Relaxed structures: C2/m Pt3Si(11-1) on P3121 GaAsO4(0001)

3 cells of Pt3Si(11-1) on 4 of GaAsO4(0001), with [011] along [11-20]; the film is strained by +3.8% and +1.1% in the plane and −2.1% along its normal. The learned potential PET-MAD placed the film on the substrate, for up to three pairs of terminations. DFT then relaxed up to 6 Å on each side of the interface, with the rest of the substrate held and the rest of the film rigid, and the same atoms of each slab alone.

The interface (20 As, 20 Ga, 80 O, 54 Pt and 18 Si atoms), relaxed in r2SCAN+rVV10:
192
Lattice="9.8516 0 0 -4.9258 8.5318 0 0 0 44.8" pbc="T T F"
O 6.333 0.177 6.948
O 3.401 0.29 7.049
O -1.092 4.409 6.97
O 5.836 4.568 7.041
Ga 4.884 1.26 7.414
Ga -2.513 5.527 7.458
O 3.99 2.813 7.623
O -3.388 7.112 7.597
As 4.757 4.162 8.299
As -2.621 8.44 8.283
O 7.692 2.402 8.476
As -1.06 3.639 8.527
O 0.313 6.69 8.479
As 1.414 7.931 8.515
O 1.197 1.102 8.687
O 3.653 5.365 8.678
O 5.53 0.827 9.206
O -1.85 5.084 9.233
O 0.428 3.595 9.33
O 2.881 7.892 9.344
O 5.507 3.789 9.746
O -1.879 8.075 9.742
Ga 1.314 2.188 10.194
Ga 6.362 2.224 10.202
Ga -1.047 6.506 10.202
Ga 3.776 6.475 10.175
O 3.01 2.49 10.831
O 5.469 6.767 10.84
O 7.967 2.643 10.959
O 0.563 6.897 10.957
O 0.49 1.626 11.738
O 2.954 5.91 11.72
O 5.454 1.761 11.806
O -1.933 6.029 11.804
As -1.092 1.891 12.221
As 3.834 1.891 12.221
As -3.555 6.157 12.221
As 1.371 6.157 12.221
O 3.218 0.372 12.634
O 8.143 0.372 12.634
O 0.755 4.638 12.634
O 5.681 4.638 12.634
O -1.329 2.879 13.578
O 3.597 2.879 13.578
O -3.792 7.145 13.578
O 1.134 7.145 13.578
Ga 2.199 0 14.125
Ga 7.125 0 14.125
Ga -0.264 4.266 14.125
Ga 4.662 4.266 14.125
O 1.134 1.387 14.672
O 6.06 1.387 14.672
O -1.329 5.652 14.672
O 3.597 5.652 14.672
O 0.755 3.894 15.615
O 5.681 3.894 15.615
O -1.708 8.16 15.615
O 3.218 8.16 15.615
As 1.371 2.375 16.029
As 6.297 2.375 16.029
As -1.092 6.641 16.029
As 3.834 6.641 16.029
O 2.995 2.601 16.442
O 7.921 2.601 16.442
O 0.532 6.867 16.442
O 5.458 6.867 16.442
O 0.634 1.676 17.386
O 5.559 1.676 17.386
O -1.829 5.941 17.386
O 3.097 5.941 17.386
Ga -1.099 1.904 17.933
Ga 3.826 1.904 17.933
Ga -3.562 6.17 17.933
Ga 1.363 6.17 17.933
O 3.158 0.289 18.479
O 8.084 0.289 18.479
O 0.695 4.555 18.479
O 5.621 4.555 18.479
O -1.287 2.972 19.423
O 3.639 2.972 19.423
O -3.75 7.238 19.423
O 1.176 7.238 19.423
As 2.184 0 19.836
As 7.11 0 19.836
As -0.279 4.266 19.836
As 4.647 4.266 19.836
O 6.076 1.243 20.264
O 3.6 5.501 20.296
O -1.251 5.565 20.305
O 1.202 1.279 20.365
O 5.689 3.916 21.102
O 3.242 8.216 21.109
O 0.694 3.992 21.185
O -1.781 8.238 21.186
Ga 6.398 2.351 21.687
Ga 3.888 6.628 21.713
Ga -0.892 6.732 21.664
Ga 1.472 2.441 21.784
O 8.198 2.255 22.056
O 5.629 6.268 22.14
O 3.208 2.724 22.231
O 0.762 7.257 22.206
O 5.594 1.991 23.288
O -1.784 6.293 23.288
O 3.107 6.47 23.376
O 0.647 2.297 23.504
As -3.441 6.713 23.539
As 1.472 6.7 23.643
O -3.729 8.338 23.636
As -1.11 2.285 23.656
As 4.036 2.502 23.706
O 0.756 5.234 24.025
O -1.73 3.721 24.249
O 8.468 0.924 24.562
O 3.341 1.207 24.564
O 4.004 3.904 24.606
O 1.134 7.888 24.808
Ga -0.89 5.241 24.924
O 5.954 5.798 24.9
Ga 1.475 1.043 25.022
Si 1.277 8.17 26.485
Si 6.179 6.204 26.555
Pt 8.129 0.958 26.693
Pt 3.507 3.807 26.652
Pt 4.188 1.024 26.848
Pt -1.38 6.683 26.78
Si 1.323 3.219 26.962
Pt 3.905 6.875 27.004
Pt -0.881 3.972 27.128
Pt -3.492 8.507 27.22
Pt 6.341 2.838 27.308
Pt 1.334 5.76 27.323
Pt 5.277 5.069 28.495
Pt 0.203 2.082 28.738
Si 4.556 2.562 28.756
Pt 0.209 7.965 28.752
Si 4.492 8.268 28.841
Si -0.426 5.585 29.022
Pt 2.532 3.873 29.131
Pt 7.418 1.073 29.184
Pt -2.503 6.861 29.268
Pt 2.724 1.098 29.426
Pt -2.231 3.973 29.493
Pt 2.651 6.747 29.496
Pt 5.207 1.371 30.793
Pt 0.287 4.118 30.805
Pt 5.127 7.009 30.807
Si 8.377 2.349 31.065
Si 3.428 5.208 31.075
Si -1.462 8.116 31.1
Pt 0.615 1.223 31.248
Pt 5.483 4.104 31.183
Pt 0.552 6.886 31.218
Pt 2.828 2.807 31.67
Pt -2.098 5.651 31.67
Pt 2.828 8.495 31.67
Pt 6.915 2.423 32.9
Pt 1.99 5.267 32.9
Pt -2.936 8.111 32.9
Si 1.332 2.825 33.442
Si 6.258 5.669 33.442
Si 1.332 8.513 33.442
Pt 4.236 1.25 33.49
Pt -0.69 4.094 33.49
Pt 4.236 6.938 33.49
Pt -0.476 1.183 33.747
Pt 4.45 4.027 33.747
Pt -0.476 6.871 33.747
Pt 1.982 1.223 35.087
Pt 6.908 4.067 35.087
Pt 1.982 6.911 35.087
Pt 7.096 1.206 35.36
Pt 2.171 4.05 35.36
Pt -2.755 6.894 35.36
Si 4.998 2.506 35.597
Si 0.072 5.35 35.597
Si 4.998 8.194 35.597
Pt 4.445 0.065 35.993
Pt -0.481 2.909 35.993
Pt 4.445 5.753 35.993
Pt 3.339 2.292 37.359
Pt -1.587 5.136 37.359
Pt 3.339 7.98 37.359
Pt 0.69 1.038 37.55
Pt 5.616 3.882 37.55
Pt 0.69 6.726 37.55
Si 7.768 2.804 37.679
Si 2.842 5.648 37.679
Si -2.083 8.492 37.679
Pt 6.192 1.152 37.883
Pt 1.266 3.996 37.883
Pt -3.659 6.84 37.883

The strained slab of C2/m Pt3Si(11-1) alone (54 Pt and 18 Si atoms), relaxed in r2SCAN+rVV10:
72
Lattice="9.8516 0 0 -4.9258 8.5318 0 0 0 25.6" pbc="T T F"
Pt 8.157 0.787 7.21
Pt 3.536 3.673 7.209
Pt -1.383 6.65 7.229
Si 1.197 8.266 7.223
Pt 4.099 0.971 7.397
Si 1.297 3.286 7.392
Si 6.247 6.026 7.411
Pt 3.983 6.706 7.425
Pt -0.953 3.949 7.473
Pt 6.296 2.777 7.742
Pt 1.328 5.748 7.683
Pt -3.579 8.409 7.766
Pt 0.194 2.061 9.12
Pt 5.104 4.927 9.206
Si 4.501 2.512 9.256
Si -0.438 5.394 9.345
Pt 0.143 7.804 9.316
Si 4.442 8.225 9.287
Pt 7.384 1.067 9.745
Pt 2.442 3.88 9.7
Pt -2.473 6.709 9.741
Pt 2.664 1.029 9.898
Pt 7.559 3.875 9.941
Pt 2.632 6.713 9.942
Pt 5.128 1.321 11.283
Pt 0.208 4.095 11.272
Pt 5.123 6.968 11.268
Si 8.352 2.32 11.569
Si 3.426 5.171 11.57
Si -1.484 8.041 11.592
Pt 0.557 1.165 11.713
Pt 5.481 4.028 11.754
Pt 0.566 6.844 11.778
Pt 2.807 2.725 12.167
Pt -2.119 5.569 12.167
Pt 2.807 8.413 12.167
Pt 6.894 2.341 13.396
Pt 1.969 5.186 13.396
Pt -2.957 8.029 13.396
Si 1.312 2.744 13.939
Si 6.237 5.588 13.939
Si 1.312 8.432 13.939
Pt 4.215 1.169 13.986
Pt -0.71 4.012 13.986
Pt 4.215 6.856 13.986
Pt -0.497 1.101 14.244
Pt 4.429 3.945 14.244
Pt -0.497 6.789 14.244
Pt 1.961 1.142 15.584
Pt 6.887 3.986 15.584
Pt 1.961 6.83 15.584
Pt 7.076 1.124 15.857
Pt 2.15 3.968 15.857
Pt -2.776 6.812 15.857
Si 4.977 2.425 16.094
Si 0.051 5.269 16.094
Si 4.977 8.113 16.094
Pt -0.502 2.828 16.49
Pt 4.424 5.671 16.49
Pt -0.502 8.515 16.49
Pt 3.318 2.211 17.856
Pt -1.608 5.054 17.856
Pt 3.318 7.898 17.856
Pt 0.669 0.956 18.047
Pt 5.595 3.8 18.047
Pt 0.669 6.644 18.047
Si 7.747 2.722 18.176
Si 2.822 5.566 18.176
Si -2.104 8.41 18.176
Pt 6.171 1.071 18.38
Pt 1.246 3.915 18.38
Pt -3.68 6.759 18.38

The interface (20 As, 20 Ga, 80 O, 54 Pt and 18 Si atoms), relaxed in r2SCAN+rVV10:
192
Lattice="9.8516 0 0 -4.9258 8.5318 0 0 0 44.8" pbc="T T F"
O 6.333 0.177 6.851
O -1.092 4.409 6.872
O 5.836 4.568 6.943
O 3.401 0.29 6.952
Ga 4.884 1.26 7.316
Ga -2.513 5.527 7.36
O 3.99 2.813 7.525
O -3.388 7.112 7.499
As 4.757 4.162 8.201
As -2.621 8.44 8.186
O 7.692 2.402 8.378
As -1.06 3.639 8.429
O 0.313 6.69 8.381
As 1.414 7.931 8.417
O 1.197 1.102 8.589
O 3.653 5.365 8.58
O 5.53 0.827 9.108
O -1.85 5.084 9.136
O 0.428 3.595 9.232
O 2.881 7.892 9.246
O 5.507 3.789 9.648
O -1.879 8.075 9.644
Ga 1.314 2.188 10.097
Ga 6.362 2.224 10.104
Ga -1.047 6.506 10.104
Ga 3.776 6.475 10.078
O 3.01 2.49 10.733
O 5.469 6.767 10.742
O 7.967 2.643 10.861
O 0.563 6.897 10.859
O 0.49 1.626 11.64
O 2.954 5.91 11.623
O 5.454 1.761 11.708
O -1.933 6.029 11.706
As -1.092 1.891 12.123
As 3.834 1.891 12.123
As -3.555 6.157 12.123
As 1.371 6.157 12.123
O 3.218 0.372 12.537
O 8.143 0.372 12.537
O 0.755 4.638 12.537
O 5.681 4.638 12.537
O -1.329 2.879 13.48
O 3.597 2.879 13.48
O -3.792 7.145 13.48
O 1.134 7.145 13.48
Ga 2.199 0 14.027
Ga 7.125 0 14.027
Ga -0.264 4.266 14.027
Ga 4.662 4.266 14.027
O 1.134 1.387 14.574
O 6.06 1.387 14.574
O -1.329 5.652 14.574
O 3.597 5.652 14.574
O 0.755 3.894 15.518
O 5.681 3.894 15.518
O -1.708 8.16 15.518
O 3.218 8.16 15.518
As 1.371 2.375 15.931
As 6.297 2.375 15.931
As -1.092 6.641 15.931
As 3.834 6.641 15.931
O 2.995 2.601 16.344
O 7.921 2.601 16.344
O 0.532 6.867 16.344
O 5.458 6.867 16.344
O 0.634 1.676 17.288
O 5.559 1.676 17.288
O -1.829 5.941 17.288
O 3.097 5.941 17.288
Ga -1.099 1.904 17.835
Ga 3.826 1.904 17.835
Ga -3.562 6.17 17.835
Ga 1.363 6.17 17.835
O 3.158 0.289 18.381
O 8.084 0.289 18.381
O 0.695 4.555 18.381
O 5.621 4.555 18.381
O -1.287 2.972 19.325
O 3.639 2.972 19.325
O -3.75 7.238 19.325
O 1.176 7.238 19.325
As 2.184 0 19.738
As 7.11 0 19.738
As -0.279 4.266 19.738
As 4.647 4.266 19.738
O 1.2 1.289 20.21
O 6.083 1.258 20.175
O 3.627 5.519 20.201
O -1.261 5.555 20.202
O 5.678 3.952 21.038
O 3.245 8.25 21.011
O 0.66 3.943 21.096
O -1.745 8.273 21.067
Ga 1.466 2.41 21.639
Ga 6.352 2.366 21.6
Ga -0.988 6.701 21.635
Ga 3.962 6.674 21.601
O 5.735 6.588 21.992
O 0.776 6.994 22.01
O 8.098 2.248 22.14
O 3.153 2.885 22.175
O 0.613 1.762 23.219
O 5.563 2.006 23.213
O -1.779 6.255 23.231
O 3.176 6.525 23.248
As 3.943 2.259 23.534
As -3.448 6.342 23.534
As 1.502 6.526 23.471
As -1.036 2.078 23.636
O 1.129 4.881 23.677
O 3.262 0.78 23.913
O 5.919 4.979 24.369
O -3.954 7.687 24.431
O -1.186 3.509 24.498
O 0.908 7.544 24.645
O 8.379 0.819 24.697
O 3.763 3.416 24.777
Ga 1.703 0.745 24.939
Ga 0.464 4.169 25.192
Si 8.215 0.733 26.45
Si 3.493 3.419 26.455
Pt 6.115 5.22 26.481
Pt 1.413 7.943 26.619
Pt 1.372 2.416 26.672
Pt 7.921 3.146 26.922
Pt 3.235 5.856 26.889
Pt 3.087 0.258 27.107
Si -1.794 6.332 27.052
Pt 5.329 2.027 27.243
Pt 5.231 7.886 27.178
Pt 0.293 5.045 27.38
Pt -0.748 1.456 28.727
Pt 4.216 4.167 28.75
Si 1.801 6.449 28.715
Si 6.541 3.502 28.787
Si 1.563 0.78 28.875
Pt -0.601 7.186 28.919
Pt 6.605 0.3 29.044
Pt -3.288 5.937 28.984
Pt 1.522 3.227 29.17
Pt 4.046 7.118 29.535
Pt 3.949 1.439 29.582
Pt -1.01 4.274 29.616
Pt 7.207 2.32 30.747
Pt 2.345 5.243 30.732
Pt -2.667 7.996 30.725
Pt -0.242 0.613 31.317
Pt 4.699 3.442 31.343
Si 4.707 0.172 31.407
Si -0.218 3.015 31.407
Si 4.707 5.859 31.407
Pt -0.207 6.265 31.384
Pt 2.095 2.249 31.547
Pt -2.831 5.093 31.547
Pt 2.095 7.937 31.547
Pt 5.8 1.522 33.09
Pt 0.874 4.366 33.09
Pt -4.052 7.21 33.09
Si 8.112 0.754 33.232
Si 3.186 3.598 33.232
Si -1.74 6.442 33.232
Pt 3.192 0.346 33.304
Pt -1.734 3.19 33.304
Pt 3.192 6.034 33.304
Pt 0.659 1.47 33.9
Pt 5.585 4.314 33.9
Pt 0.659 7.158 33.9
Pt 3.934 2.353 35.054
Pt -0.992 5.197 35.054
Pt 3.934 8.04 35.054
Pt 6.335 0.667 35.574
Pt 1.409 3.511 35.574
Pt -3.516 6.355 35.574
Si 1.393 0.276 35.8
Si 6.319 3.12 35.8
Si 1.393 5.964 35.8
Pt -1.195 2.392 35.91
Pt 3.731 5.236 35.91
Pt -1.195 8.08 35.91
Pt 2.486 1.644 37.471
Pt -2.439 4.488 37.471
Pt 2.486 7.332 37.471
Pt -0.121 0.497 37.62
Si 4.77 0.892 37.587
Pt 4.804 3.341 37.62
Si -0.156 3.736 37.587
Pt -0.121 6.185 37.62
Si 4.77 6.58 37.587
Pt 6.967 1.529 37.996
Pt 2.041 4.373 37.996
Pt -2.885 7.217 37.996

The strained slab of C2/m Pt3Si(11-1) alone (54 Pt and 18 Si atoms), relaxed in r2SCAN+rVV10:
72
Lattice="9.8516 0 0 -4.9258 8.5318 0 0 0 25.6" pbc="T T F"
Pt 1.349 2.202 7.139
Pt 6.275 5.046 7.139
Pt 1.349 7.89 7.139
Pt 3.31 0.215 7.403
Si 8.235 0.63 7.436
Pt -1.616 3.06 7.403
Si 3.31 3.473 7.437
Pt 3.31 5.903 7.403
Si -1.616 6.317 7.436
Pt 5.413 2.232 7.649
Pt 0.487 5.075 7.649
Pt -4.44 7.92 7.649
Si 1.856 0.782 9.188
Si 6.782 3.626 9.188
Si 1.856 6.47 9.188
Pt -0.416 1.564 9.345
Pt 4.51 4.408 9.345
Pt -0.416 7.252 9.345
Pt 6.766 0.47 9.492
Pt 1.84 3.314 9.492
Pt -3.086 6.158 9.492
Pt 4.149 1.531 10.011
Pt -0.777 4.375 10.011
Pt 4.149 7.219 10.011
Pt 7.364 2.469 11.2
Pt 2.438 5.313 11.2
Pt -2.488 8.157 11.201
Pt -0.084 0.673 11.844
Pt 4.842 3.517 11.844
Pt -0.083 6.361 11.844
Si 4.839 0.269 11.863
Si -0.087 3.113 11.863
Si 4.839 5.957 11.863
Pt 2.227 2.347 12.002
Pt -2.699 5.191 12.002
Pt 2.226 8.035 12.002
Pt 5.931 1.62 13.545
Pt 1.005 4.463 13.545
Pt -3.921 7.307 13.545
Si 8.243 0.852 13.688
Si 3.317 3.695 13.688
Si -1.609 6.539 13.688
Pt 3.323 0.444 13.759
Pt -1.603 3.288 13.759
Pt 3.323 6.132 13.759
Pt 0.79 1.568 14.355
Pt 5.716 4.412 14.355
Pt 0.79 7.256 14.355
Pt 4.065 2.45 15.509
Pt -0.861 5.294 15.509
Pt 4.065 8.138 15.509
Pt 6.467 0.765 16.029
Pt 1.541 3.609 16.029
Pt -3.385 6.453 16.029
Si 1.524 0.374 16.256
Si 6.45 3.218 16.256
Si 1.524 6.062 16.256
Pt -1.063 2.49 16.365
Pt 3.863 5.333 16.365
Pt -1.063 8.177 16.365
Pt 2.618 1.742 17.927
Pt -2.308 4.586 17.927
Pt 2.618 7.43 17.927
Si 4.901 0.99 18.042
Si -0.025 3.834 18.042
Si 4.901 6.678 18.042
Pt 0.01 0.595 18.076
Pt 4.936 3.439 18.076
Pt 0.01 6.283 18.076
Pt 7.098 1.627 18.451
Pt 2.172 4.471 18.451
Pt -2.754 7.315 18.451
